Relaxed structures from a DFT study of N on O's site in amorphous In-Ga oxide (In:Ga = 1:2)

They can include metastable forms and reference structures, such as a clean host or a free molecule. Learned potentials proposed many of the starting structures, and made any amorphous part.

A periodic cell (Ga48In24NO107, charge +1), relaxed in r2SCAN:
180
Lattice="13.0232 0 0 0 13.0232 0 0 0 13.0232" pbc="T T T"
O 2.067 10.319 0.09
O 3.611 0.221 0.157
O 0.445 7.212 0.181
O 1.235 2.054 0.404
Ga 11.317 10.653 0.45
Ga 9.252 8.169 0.531
O 9.346 3.397 0.602
O 8.455 6.369 0.626
O 9.59 10.045 0.555
O 12.066 4.314 0.698
Ga 2.402 11.983 0.837
Ga 7.492 3.478 0.989
O 9.007 12.552 1.059
In 3.49 4.759 1.188
Ga 0.437 5.683 1.247
In 2.197 8.363 1.159
O 11.223 1.431 1.322
O 6.793 1.8 1.349
In 5.096 10.704 1.372
O 6.87 9.552 1.474
O 0.882 12.729 1.597
In 5.83 7.631 1.692
Ga 8.16 10.927 1.733
O 5.136 5.648 2.023
O 6.595 12.169 2.025
O 2.1 6.24 2.118
O 4.155 8.811 2.075
Ga 1.578 1.779 2.228
Ga 11.772 3.131 2.154
O 11.682 10.956 2.189
O 3.415 11.508 2.27
O 9.382 8.338 2.449
O 2.619 3.497 2.713
O 7.64 4.136 2.735
In 10.148 13.015 2.723
O 1.632 9.303 2.9
Ga 6.8 0.767 2.965
O 2.978 0.988 3.048
O 12.753 5.209 2.983
O 0.103 2.328 3.11
O 9.944 5.692 3.134
In 0.578 11.128 3.113
O 6.893 6.95 3.364
Ga 6.18 5.097 3.461
Ga 8.716 7.046 3.512
In 10.649 9.585 3.549
O 8.995 11.073 3.472
O 10.64 2.985 3.608
O 8.476 0.93 3.741
Ga 3.929 2.383 3.743
Ga 9.192 4.078 3.764
In 1.644 5.126 3.943
O 11.926 7.937 3.948
O 5.296 0.901 4.043
Ga 11.528 6.181 3.987
Ga 3.314 9.183 3.985
Ga 3.527 12.372 3.955
O 5.149 3.683 4.064
O 11.383 0.044 4.391
O 4.405 10.686 4.408
O 1.761 12.047 4.467
O 12.395 10.333 4.649
O 4.377 7.857 4.909
In 12.199 2.014 4.987
Ga 0.235 8.604 5.191
O 8.632 7.276 5.342
O 3.018 5.232 5.443
O 6.247 5.414 5.442
O 0.825 6.663 5.412
O 2.037 9.014 5.428
O 8.753 4.421 5.474
In 6.39 7.558 5.533
O 3.478 2.483 5.606
O 0.463 3.93 5.561
In 8.202 11.001 5.606
O 10.077 9.914 5.655
Ga 11.337 11.631 5.66
In 9.006 1.229 5.757
Ga 4.605 4.454 5.768
O 11.156 5.725 5.789
O 6.66 9.636 5.934
O 0.791 1.386 6.129
Ga 5.052 11.022 6.093
O 3.798 12.6 6.094
In 5.318 1.293 6.216
O 7.293 2.191 6.195
O 6.476 12.304 6.244
In 2.908 7.22 6.319
Ga 1.823 2.866 6.368
In 1.686 12.581 6.445
O 10.732 2.107 6.502
Ga 12.859 5.467 6.456
Ga 9.375 6.008 6.537
O 9.659 12.37 6.452
Ga 7.255 4.008 6.616
O 12.767 11.733 6.792
O 12.382 8.46 6.932
Ga 10.597 8.914 7.127
O 5.398 3.614 7.214
O 4.194 6.062 7.62
O 6.581 7.584 7.706
O 9.72 7.453 7.835
O 4.854 10.087 7.761
O 8.401 4.954 7.854
O 7.885 10.937 7.925
Ga 6.683 9.439 8
O 2.129 3.367 8.072
O 2.27 8.314 8.097
O 5.618 0.909 8.198
O 0.157 5.729 8.217
Ga 11.066 1.811 8.273
Ga 6.719 12.418 8.282
O 10.576 10.303 8.356
In 0.329 7.822 8.64
Ga 9.509 11.874 8.638
Ga 12.639 12.011 8.565
O 1.254 12.892 8.589
O 11.143 0.031 8.821
In 3.917 4.244 8.813
Ga 5.449 6.677 8.848
O 8.281 0.285 8.928
O 12.358 3.011 8.887
Ga 3.572 9.304 8.878
Ga 0.857 4.205 9.232
O 9.84 2.578 9.471
O 12.872 10.513 9.629
Ga 8.593 4.597 9.681
O 7.317 9.183 9.747
In 8.955 7.864 9.82
O 4.587 8.034 9.818
Ga 5.157 0.953 9.934
O 5.747 11.98 9.869
O 7.373 3.303 10.036
O 2.334 5.125 9.964
O 5.35 5.286 10.065
Ga 1.7 0.584 10.175
Ga 8.218 1.646 10.211
O 4.496 2.742 10.245
Ga 11.14 10.076 10.202
O 3.033 10.43 10.24
O 10.971 8.239 10.337
Ga 11.33 3.511 10.391
O 7.888 6.193 10.394
O 3.501 0.303 10.531
O 9.739 11.224 10.533
O 0.614 7.906 10.679
O 1.505 2.329 10.85
O 12.88 4.591 10.913
O 10.06 4.755 10.92
Ga 4.418 11.448 11.027
O 6.483 1.313 11.228
Ga 5.831 3.762 11.152
In 1.155 10.41 11.262
In 1.748 6.286 11.492
Ga 7.183 9.851 11.476
O 0.983 12.55 11.535
Ga 4.635 8.137 11.647
O 9.078 0.989 11.793
O 11.767 2.29 11.854
Ga 12.146 7.894 11.912
O 5.329 9.845 11.906
In 3.273 2.058 12.007
O 8.242 8.381 11.962
Ga 9.374 12.146 12.141
Ga 0.462 3.38 12.228
Ga 7.333 6.303 12.165
O 12.239 9.755 12.167
O 7.606 11.475 12.219
O 3.098 7.561 12.435
O 6.934 4.427 12.529
O 11.232 12.242 12.556
O 5.797 7.146 12.654
O 4.405 3.543 12.789
N 4.659 12.249 12.778
Ga 10.191 1.947 12.869
In 6.625 0.19 12.978
In 12.794 0.495 12.95
O 1.62 4.725 13.009
In 10.178 5.253 13.004
O 10.824 7.232 13

A periodic cell (Ga48In24NO107, charge +1), relaxed in HSE06:
180
Lattice="13.0232 0 0 0 13.0232 0 0 0 13.0232" pbc="T T T"
O 1.605 4.717 0
O 3.615 0.188 0.141
O 2.13 10.32 0.057
O 0.458 7.209 0.184
O 1.213 2.036 0.441
Ga 9.273 8.152 0.522
O 9.597 10.026 0.536
Ga 11.325 10.632 0.459
O 9.344 3.397 0.565
O 8.488 6.35 0.606
O 12.046 4.322 0.73
Ga 2.407 11.968 0.859
Ga 7.499 3.48 0.974
In 2.204 8.368 1.132
O 9.024 12.518 1.071
In 3.488 4.764 1.202
O 11.197 1.417 1.328
O 6.823 1.79 1.322
Ga 0.434 5.687 1.254
In 5.103 10.725 1.378
O 6.856 9.564 1.475
O 0.852 12.628 1.576
In 5.816 7.645 1.691
Ga 8.164 10.911 1.735
O 5.123 5.671 2.022
O 6.606 12.177 2.013
Ga 11.738 3.105 2.142
O 2.109 6.236 2.114
O 4.155 8.825 2.059
O 11.663 10.906 2.206
Ga 1.603 1.884 2.258
O 3.446 11.537 2.279
O 9.387 8.336 2.446
O 2.621 3.513 2.734
O 7.636 4.141 2.721
In 10.132 12.996 2.735
Ga 6.811 0.773 2.943
O 1.651 9.323 2.858
O 12.772 5.257 2.998
O 2.945 1.001 3.085
O 0.078 2.333 3.104
In 0.551 11.1 3.118
O 9.934 5.705 3.16
O 6.89 6.965 3.347
Ga 6.177 5.112 3.446
Ga 8.707 7.058 3.513
O 8.981 11.056 3.482
O 10.627 3 3.608
In 10.636 9.577 3.569
O 8.477 0.924 3.741
Ga 3.95 2.372 3.759
Ga 9.181 4.092 3.764
In 1.644 5.165 3.95
O 5.322 0.941 4.032
O 5.136 3.707 4.044
Ga 11.521 6.183 3.999
O 11.905 7.938 3.991
Ga 3.302 9.182 3.97
Ga 3.479 12.359 3.974
O 11.379 0.042 4.383
O 4.374 10.681 4.422
O 1.726 12.021 4.474
O 12.379 10.328 4.667
O 4.376 7.873 4.911
In 12.2 2.005 4.978
Ga 0.212 8.597 5.224
O 8.613 7.273 5.343
O 3.028 5.25 5.425
O 6.237 5.431 5.421
O 0.818 6.657 5.445
O 2.018 8.983 5.394
O 8.736 4.426 5.473
In 6.382 7.565 5.527
O 3.503 2.502 5.619
O 0.477 3.927 5.558
In 8.2 10.992 5.614
In 9.001 1.234 5.748
O 10.069 9.91 5.669
Ga 11.33 11.637 5.662
Ga 4.608 4.456 5.751
O 11.15 5.718 5.798
O 6.659 9.639 5.931
O 0.808 1.397 6.101
Ga 5.049 11.015 6.087
O 3.778 12.612 6.059
In 5.332 1.277 6.203
O 7.296 2.19 6.205
O 6.461 12.296 6.247
In 2.912 7.226 6.305
Ga 1.836 2.872 6.366
O 9.64 12.373 6.42
In 1.671 12.594 6.437
O 10.736 2.09 6.487
Ga 12.851 5.442 6.454
Ga 9.367 6.013 6.537
Ga 7.253 4.011 6.619
O 12.76 11.755 6.793
O 12.383 8.461 6.969
Ga 10.597 8.919 7.142
O 5.41 3.654 7.212
O 4.154 6.069 7.628
O 6.55 7.597 7.697
O 9.711 7.463 7.84
O 4.851 10.095 7.759
O 8.415 4.946 7.854
O 7.878 10.943 7.923
Ga 6.679 9.445 8.003
O 2.138 3.367 8.073
O 2.276 8.334 8.077
O 5.602 0.909 8.184
O 0.152 5.699 8.211
Ga 11.064 1.812 8.263
Ga 6.713 12.423 8.277
O 10.579 10.321 8.351
In 0.369 7.769 8.623
Ga 9.503 11.88 8.646
Ga 12.639 12.025 8.566
O 1.251 12.911 8.588
O 11.135 0.033 8.794
In 3.916 4.249 8.816
Ga 5.415 6.692 8.829
O 8.275 0.286 8.92
O 12.369 2.985 8.892
Ga 3.566 9.32 8.88
Ga 0.863 4.197 9.234
O 9.853 2.565 9.474
Ga 8.62 4.594 9.68
O 7.337 9.186 9.744
O 12.864 10.553 9.66
In 8.952 7.86 9.827
O 4.576 8.044 9.816
Ga 5.164 0.955 9.926
O 5.73 11.989 9.852
O 2.333 5.123 9.969
O 5.365 5.293 10.035
O 7.408 3.301 10.053
Ga 1.709 0.595 10.176
Ga 8.23 1.632 10.216
Ga 11.137 10.092 10.186
O 3.026 10.451 10.234
O 4.524 2.757 10.257
Ga 11.35 3.481 10.397
O 7.926 6.182 10.413
O 10.932 8.28 10.374
O 3.509 0.327 10.536
O 9.752 11.246 10.531
O 0.573 7.825 10.653
O 1.538 2.324 10.883
O 12.895 4.553 10.916
O 10.091 4.74 10.907
Ga 4.429 11.44 11.031
Ga 5.863 3.784 11.116
O 6.502 1.29 11.209
In 1.155 10.474 11.276
In 1.738 6.266 11.504
Ga 7.187 9.84 11.482
O 0.969 12.582 11.53
Ga 4.633 8.133 11.645
O 9.091 0.972 11.795
O 11.778 2.281 11.873
Ga 12.153 7.904 11.909
O 5.332 9.839 11.88
In 3.305 2.043 12.012
O 8.227 8.366 11.975
Ga 0.484 3.355 12.233
Ga 7.34 6.314 12.171
O 12.294 9.747 12.202
O 7.612 11.47 12.214
Ga 9.383 12.132 12.154
O 3.095 7.548 12.42
O 6.906 4.437 12.532
O 11.24 12.225 12.578
O 5.803 7.157 12.657
O 4.373 3.526 12.834
N 4.662 12.255 12.778
Ga 10.193 1.938 12.865
In 6.623 0.179 12.961
In 12.795 0.476 12.988
In 10.196 5.244 12.975
O 10.841 7.219 12.988

A periodic cell (Ga48In24NO107, net moment 1 μB), relaxed in r2SCAN:
180
Lattice="13.0232 0 0 0 13.0232 0 0 0 13.0232" pbc="T T T"
O 2.104 10.398 0.128
O 0.472 7.233 0.182
Ga 11.296 10.646 0.42
Ga 9.29 8.135 0.529
O 9.579 10.008 0.534
O 9.311 3.374 0.568
O 8.463 6.371 0.643
O 2.957 1.148 0.673
O 0.509 2.266 0.664
O 12.014 4.41 0.712
Ga 2.755 12.228 0.664
Ga 7.478 3.453 0.956
O 9.011 12.507 1.043
In 2.232 8.428 1.1
In 3.518 4.814 1.169
Ga 0.456 5.698 1.242
O 11.121 1.344 1.306
O 6.733 1.778 1.286
O 6.878 9.534 1.641
O 1.002 12.678 1.553
In 5.861 7.573 1.664
Ga 8.196 10.906 1.69
Ga 11.998 2.951 2.018
O 5.203 5.602 2.031
O 6.606 12.193 2.042
Ga 1.717 1.647 2.08
O 2.15 6.247 2.09
O 4.17 8.725 2.174
In 5.191 10.62 2.207
O 11.686 10.963 2.152
O 3.516 11.754 2.278
O 9.429 8.322 2.446
O 2.73 3.477 2.644
O 7.682 4.082 2.717
In 10.134 13.009 2.714
Ga 6.802 0.839 2.938
O 1.667 9.285 2.886
O 12.841 5.236 2.988
In 0.634 11.127 2.995
O 9.985 5.682 3.108
O 0.254 2.259 3.151
O 6.93 6.932 3.359
O 2.73 1.044 3.522
O 10.769 2.973 3.506
Ga 6.239 5.048 3.473
Ga 8.756 7.022 3.499
In 10.677 9.591 3.537
O 9 11.073 3.461
O 8.482 0.974 3.705
Ga 9.293 4.02 3.687
Ga 3.912 2.401 3.782
In 1.698 5.05 3.902
O 5.301 0.939 4.014
Ga 11.573 6.154 3.962
O 11.929 7.925 3.966
Ga 3.255 9.089 4.033
Ga 3.428 12.42 4.045
O 5.202 3.651 4.104
O 4.459 10.63 4.322
O 11.336 0.046 4.415
O 12.415 10.347 4.604
O 1.764 11.781 4.55
In 12.26 2.01 4.936
O 4.388 7.867 4.978
Ga 0.225 8.605 5.192
O 8.671 7.254 5.329
O 8.803 4.37 5.405
O 3.089 5.254 5.358
O 6.301 5.403 5.44
O 0.848 6.645 5.418
In 6.423 7.543 5.503
O 2.026 8.984 5.458
O 0.536 3.895 5.571
O 10.096 9.918 5.65
In 8.226 11.01 5.602
In 9.079 1.235 5.709
O 3.545 2.544 5.703
Ga 11.365 11.618 5.655
Ga 4.642 4.452 5.795
O 11.195 5.682 5.763
O 6.675 9.637 5.881
O 3.799 12.533 6.05
Ga 5.084 10.988 6.053
O 0.797 1.33 6.167
In 5.364 1.309 6.197
O 7.352 2.148 6.223
O 6.468 12.302 6.209
In 2.884 7.165 6.321
Ga 1.844 2.792 6.405
Ga 12.897 5.427 6.434
O 10.787 2.115 6.471
Ga 9.419 5.966 6.495
O 9.663 12.369 6.47
In 1.663 12.518 6.462
Ga 7.308 3.982 6.575
O 12.752 11.698 6.846
O 12.388 8.473 6.935
Ga 10.602 8.911 7.123
O 5.478 3.619 7.229
O 4.206 6.006 7.576
O 6.596 7.579 7.665
O 4.85 10.047 7.714
O 8.434 4.931 7.813
O 9.759 7.419 7.806
O 7.855 10.937 7.9
Ga 6.688 9.425 7.989
O 2.116 3.321 8.113
O 2.257 8.257 8.089
O 5.532 0.867 8.187
O 0.161 5.705 8.199
Ga 11.04 1.835 8.26
Ga 6.685 12.414 8.265
O 10.547 10.292 8.36
In 0.309 7.786 8.638
Ga 9.492 11.878 8.623
Ga 12.64 12.062 8.614
O 1.266 12.927 8.634
O 11.115 0.054 8.825
In 3.918 4.221 8.796
Ga 5.464 6.66 8.787
Ga 3.551 9.271 8.838
O 8.238 0.27 8.929
O 12.331 3.024 8.889
Ga 0.841 4.2 9.247
O 9.772 2.622 9.411
Ga 8.575 4.553 9.65
O 7.377 9.154 9.711
O 12.856 10.565 9.68
In 8.992 7.808 9.783
O 4.588 8.005 9.755
O 5.681 11.944 9.819
Ga 5.108 0.922 9.949
O 2.337 5.109 9.954
O 5.333 5.318 10.029
O 7.33 3.285 10.055
Ga 1.689 0.636 10.238
Ga 8.157 1.623 10.221
O 4.531 2.754 10.214
Ga 11.125 10.089 10.201
O 3.005 10.403 10.19
O 7.855 6.18 10.338
O 10.983 8.246 10.318
Ga 11.27 3.552 10.361
O 9.688 11.207 10.525
O 3.473 0.408 10.688
O 0.611 7.86 10.665
O 12.843 4.64 10.891
O 10.021 4.808 10.892
O 1.436 2.361 10.964
Ga 4.466 11.257 11.004
O 6.447 1.204 11.238
Ga 5.805 3.861 11.151
In 1.162 10.462 11.321
Ga 7.219 9.814 11.443
In 1.745 6.253 11.498
Ga 4.658 8.054 11.591
O 0.954 12.583 11.55
O 9.064 0.971 11.749
O 11.637 2.355 11.789
O 5.373 9.74 11.787
Ga 12.165 7.88 11.9
In 3.291 2.248 11.984
O 8.246 8.332 11.962
Ga 7.385 6.317 12.14
Ga 9.324 12.158 12.126
Ga 0.316 3.419 12.242
O 12.247 9.734 12.174
O 7.567 11.433 12.246
O 3.122 7.535 12.414
O 6.992 4.444 12.502
O 11.211 12.212 12.493
O 4.423 3.815 12.617
O 5.813 7.099 12.639
N 4.456 12.132 12.679
Ga 10.151 1.935 12.841
In 6.399 0.066 12.988
In 12.772 0.426 13.021
O 1.604 4.696 13.002
In 10.173 5.226 13.02
O 10.833 7.214 12.965

A periodic cell (Ga48In24NO107, net moment 1 μB), relaxed in HSE06:
180
Lattice="13.0232 0 0 0 13.0232 0 0 0 13.0232" pbc="T T T"
In 12.776 0.415 0.025
O 2.132 10.423 0.103
O 0.491 7.244 0.188
Ga 11.309 10.619 0.422
O 9.309 3.382 0.534
Ga 9.31 8.117 0.527
O 9.591 9.989 0.532
O 8.5 6.353 0.624
O 2.937 1.151 0.664
O 0.496 2.257 0.665
O 12.011 4.412 0.728
Ga 2.773 12.236 0.681
Ga 7.49 3.454 0.953
In 2.235 8.456 1.071
O 9.029 12.477 1.059
In 3.516 4.799 1.183
Ga 0.463 5.708 1.244
O 11.105 1.344 1.312
O 6.756 1.77 1.274
O 1.006 12.661 1.561
In 5.844 7.578 1.674
O 6.877 9.537 1.667
Ga 8.213 10.885 1.702
Ga 11.985 2.946 2.015
O 5.193 5.611 2.031
O 6.615 12.194 2.036
Ga 1.716 1.654 2.083
O 2.159 6.227 2.09
O 4.174 8.739 2.168
O 11.712 10.891 2.151
In 5.215 10.623 2.251
O 3.561 11.771 2.279
O 9.439 8.318 2.45
O 2.727 3.469 2.649
O 7.684 4.082 2.715
In 10.114 13.02 2.726
Ga 6.804 0.839 2.927
O 1.692 9.308 2.85
O 12.849 5.27 2.994
In 0.622 11.114 3.006
O 0.243 2.259 3.143
O 9.976 5.692 3.142
O 6.927 6.935 3.35
O 2.742 1.042 3.511
O 10.764 2.983 3.505
Ga 6.237 5.052 3.463
Ga 8.749 7.032 3.508
In 10.682 9.584 3.547
O 9.008 11.06 3.471
O 8.478 0.972 3.714
Ga 9.29 4.03 3.698
Ga 3.917 2.398 3.786
In 1.698 5.053 3.897
O 5.32 0.96 4.018
Ga 11.57 6.155 3.975
O 11.918 7.924 4
Ga 3.252 9.083 4.016
Ga 3.409 12.413 4.045
O 5.19 3.665 4.092
O 4.451 10.623 4.329
O 11.355 0.03 4.385
O 1.75 11.783 4.546
O 12.409 10.339 4.618
In 12.258 1.991 4.923
O 4.389 7.874 4.978
Ga 0.209 8.596 5.221
O 3.091 5.258 5.34
O 8.649 7.247 5.337
O 8.793 4.37 5.415
O 6.291 5.411 5.427
O 0.844 6.637 5.448
O 2.015 8.957 5.424
In 6.416 7.544 5.507
O 0.545 3.888 5.56
In 8.231 10.992 5.614
Ga 11.359 11.621 5.647
In 9.054 1.237 5.716
O 3.552 2.541 5.703
O 10.098 9.91 5.661
Ga 4.64 4.452 5.78
O 11.191 5.677 5.774
O 6.678 9.638 5.882
O 3.784 12.527 6.038
O 0.805 1.337 6.145
Ga 5.08 10.987 6.056
In 5.365 1.299 6.191
O 7.34 2.155 6.226
O 6.459 12.294 6.219
In 2.886 7.164 6.301
Ga 1.849 2.796 6.402
Ga 12.893 5.401 6.428
O 9.647 12.371 6.427
O 10.781 2.086 6.452
Ga 9.411 5.969 6.502
In 1.652 12.529 6.451
Ga 7.297 3.99 6.579
O 12.747 11.718 6.837
O 12.394 8.473 6.968
Ga 10.607 8.915 7.14
O 5.472 3.647 7.224
O 4.171 6.01 7.581
O 6.565 7.59 7.665
O 4.85 10.049 7.715
O 8.431 4.928 7.82
O 9.75 7.43 7.814
O 7.852 10.943 7.903
Ga 6.686 9.43 7.997
O 2.122 3.322 8.109
O 2.267 8.27 8.066
O 5.531 0.877 8.179
Ga 11.029 1.835 8.246
O 0.159 5.67 8.19
Ga 6.681 12.422 8.26
O 10.549 10.309 8.359
In 0.353 7.726 8.616
Ga 9.485 11.881 8.645
Ga 12.635 12.072 8.604
O 1.256 12.941 8.627
O 11.105 0.054 8.796
In 3.914 4.223 8.799
Ga 5.427 6.67 8.776
Ga 3.548 9.28 8.84
O 8.234 0.27 8.929
O 12.33 3.003 8.882
Ga 0.844 4.184 9.255
O 9.772 2.612 9.407
Ga 8.576 4.551 9.657
O 7.396 9.16 9.713
O 12.85 10.601 9.7
In 8.988 7.803 9.793
O 4.577 8.013 9.76
O 5.657 11.953 9.796
Ga 5.106 0.927 9.941
O 2.333 5.11 9.955
O 5.338 5.321 10.011
O 7.346 3.286 10.096
Ga 1.685 0.658 10.226
Ga 8.156 1.615 10.232
O 4.543 2.763 10.219
Ga 11.128 10.099 10.19
O 2.999 10.413 10.189
Ga 11.276 3.532 10.354
O 7.879 6.176 10.363
O 10.943 8.279 10.353
O 9.709 11.228 10.531
O 0.571 7.777 10.637
O 3.466 0.431 10.678
O 12.841 4.612 10.885
O 10.037 4.796 10.877
O 1.448 2.375 10.964
Ga 4.469 11.259 10.998
O 6.454 1.177 11.225
Ga 5.799 3.88 11.153
In 1.161 10.53 11.324
In 1.752 6.243 11.506
Ga 7.226 9.808 11.452
O 0.933 12.624 11.539
Ga 4.661 8.064 11.595
O 9.069 0.96 11.759
O 11.635 2.355 11.793
O 5.38 9.747 11.768
Ga 12.173 7.886 11.894
In 3.293 2.243 11.98
O 8.236 8.327 11.98
Ga 9.339 12.152 12.142
Ga 0.317 3.413 12.244
Ga 7.385 6.322 12.156
O 12.293 9.73 12.184
O 7.58 11.431 12.244
O 3.114 7.553 12.397
O 6.958 4.457 12.524
O 11.223 12.2 12.526
O 4.391 3.82 12.615
O 5.818 7.121 12.651
N 4.465 12.154 12.665
Ga 10.155 1.935 12.838
In 6.411 0.057 12.981
O 1.592 4.7 13.002
In 10.194 5.219 12.986
O 10.854 7.203 12.959

A periodic cell (Ga48In24NO107, charge -1), relaxed in r2SCAN:
180
Lattice="13.0232 0 0 0 13.0232 0 0 0 13.0232" pbc="T T T"
O 2.04 10.41 0.147
O 0.468 7.248 0.166
Ga 11.29 10.666 0.407
Ga 9.287 8.165 0.519
O 9.573 10.034 0.524
O 9.318 3.393 0.566
O 8.474 6.388 0.638
O 2.962 1.216 0.693
O 0.493 2.297 0.671
O 12.013 4.436 0.707
Ga 2.783 12.31 0.67
Ga 7.483 3.456 0.954
O 9.002 12.511 1.043
In 2.22 8.44 1.09
In 3.526 4.831 1.164
Ga 0.459 5.714 1.231
O 11.114 1.363 1.305
O 6.732 1.791 1.291
O 6.872 9.543 1.509
In 5.062 10.686 1.503
O 0.998 12.736 1.54
In 5.864 7.617 1.674
Ga 8.146 10.929 1.714
Ga 12.007 2.965 2.007
O 5.193 5.643 2.044
O 6.587 12.179 2.031
Ga 1.716 1.666 2.094
O 2.152 6.264 2.07
O 4.172 8.793 2.086
O 11.724 10.971 2.13
O 3.4 11.669 2.304
O 9.439 8.349 2.437
O 2.735 3.501 2.651
O 7.691 4.112 2.705
In 10.129 13.017 2.703
Ga 6.793 0.804 2.926
O 1.663 9.264 2.9
O 12.851 5.258 2.979
In 0.702 11.144 2.957
O 10.001 5.703 3.097
O 0.257 2.282 3.158
O 6.95 6.951 3.347
O 2.764 1.04 3.507
O 10.773 2.996 3.497
Ga 6.243 5.07 3.464
Ga 8.774 7.044 3.485
In 10.701 9.62 3.517
O 9.003 11.081 3.459
O 8.476 0.973 3.698
Ga 9.3 4.044 3.674
Ga 3.928 2.406 3.777
In 1.713 5.083 3.891
O 5.314 0.951 4.025
Ga 11.588 6.182 3.953
O 11.944 7.951 3.952
Ga 3.327 9.184 3.989
Ga 3.468 12.388 4.029
O 5.213 3.666 4.091
O 11.318 0.074 4.411
O 4.437 10.688 4.383
O 12.439 10.379 4.578
O 1.76 11.832 4.552
In 12.25 2.034 4.933
O 4.423 7.894 4.916
Ga 0.27 8.648 5.151
O 3.113 5.302 5.331
O 8.689 7.272 5.315
O 8.813 4.39 5.394
O 6.31 5.42 5.428
O 0.869 6.683 5.398
O 2.071 9.022 5.432
In 6.439 7.566 5.481
O 0.546 3.937 5.562
O 10.117 9.946 5.639
In 8.226 11.031 5.598
Ga 11.376 11.634 5.637
In 9.073 1.243 5.699
O 3.546 2.585 5.696
Ga 4.644 4.465 5.78
O 11.211 5.706 5.752
O 6.711 9.64 5.913
Ga 5.062 11.025 6.075
O 3.798 12.601 6.099
In 5.362 1.308 6.209
O 0.783 1.371 6.169
O 7.352 2.168 6.22
O 6.47 12.312 6.233
In 2.921 7.225 6.284
Ga 1.842 2.826 6.392
Ga 12.918 5.476 6.422
O 10.777 2.136 6.467
Ga 9.433 5.987 6.483
O 9.662 12.386 6.467
In 1.67 12.563 6.454
Ga 7.313 4.003 6.561
O 12.754 11.731 6.834
O 12.417 8.502 6.909
Ga 10.63 8.936 7.111
O 5.482 3.646 7.222
O 4.197 6.026 7.558
O 6.605 7.576 7.648
O 4.876 10.072 7.735
O 8.448 4.949 7.8
O 9.779 7.44 7.785
O 7.864 10.964 7.921
Ga 6.712 9.43 7.966
O 2.111 3.347 8.103
O 2.286 8.317 8.075
O 5.554 0.888 8.207
O 0.173 5.745 8.189
Ga 11.04 1.852 8.254
Ga 6.679 12.416 8.303
O 10.565 10.31 8.356
In 0.343 7.836 8.619
Ga 9.495 11.888 8.631
Ga 12.641 12.076 8.604
O 1.258 12.957 8.627
O 11.118 0.073 8.823
In 3.918 4.24 8.785
Ga 5.465 6.667 8.763
O 8.239 0.28 8.95
O 12.329 3.05 8.878
Ga 3.577 9.313 8.868
Ga 0.838 4.232 9.235
O 9.775 2.644 9.406
Ga 8.585 4.564 9.636
O 4.581 7.992 9.739
O 7.402 9.152 9.687
O 12.876 10.571 9.659
In 9.009 7.806 9.768
O 2.338 5.127 9.946
O 5.642 11.975 9.864
Ga 5.082 0.92 9.958
O 7.331 3.304 10.03
O 5.337 5.333 10.018
Ga 1.682 0.663 10.232
Ga 8.145 1.64 10.223
O 4.524 2.774 10.2
Ga 11.143 10.099 10.207
O 3.039 10.421 10.243
O 7.863 6.185 10.329
O 10.998 8.249 10.29
Ga 11.272 3.571 10.356
O 9.703 11.216 10.526
O 3.449 0.442 10.709
O 0.619 7.878 10.652
O 12.842 4.663 10.883
O 10.025 4.827 10.888
O 1.427 2.387 10.966
Ga 5.811 3.866 11.136
Ga 4.496 11.254 11.13
O 6.433 1.256 11.235
In 1.169 10.491 11.317
Ga 7.253 9.816 11.425
In 1.745 6.27 11.489
O 0.921 12.61 11.526
Ga 4.68 7.999 11.572
O 9.059 0.99 11.746
O 11.634 2.375 11.784
O 5.42 9.668 11.751
Ga 12.164 7.896 11.88
O 8.274 8.33 11.934
In 3.291 2.271 11.977
Ga 7.397 6.317 12.136
O 12.216 9.758 12.13
Ga 9.309 12.168 12.131
Ga 0.318 3.438 12.235
O 7.553 11.463 12.194
O 3.13 7.533 12.405
O 7.007 4.439 12.489
O 11.2 12.241 12.494
O 4.427 3.84 12.607
O 5.818 7.064 12.649
Ga 10.148 1.949 12.836
N 4.522 11.986 12.856
In 6.348 0.103 12.968
In 12.766 0.451 13.015
O 1.607 4.711 12.992
In 10.178 5.249 13.018
O 10.836 7.239 12.956
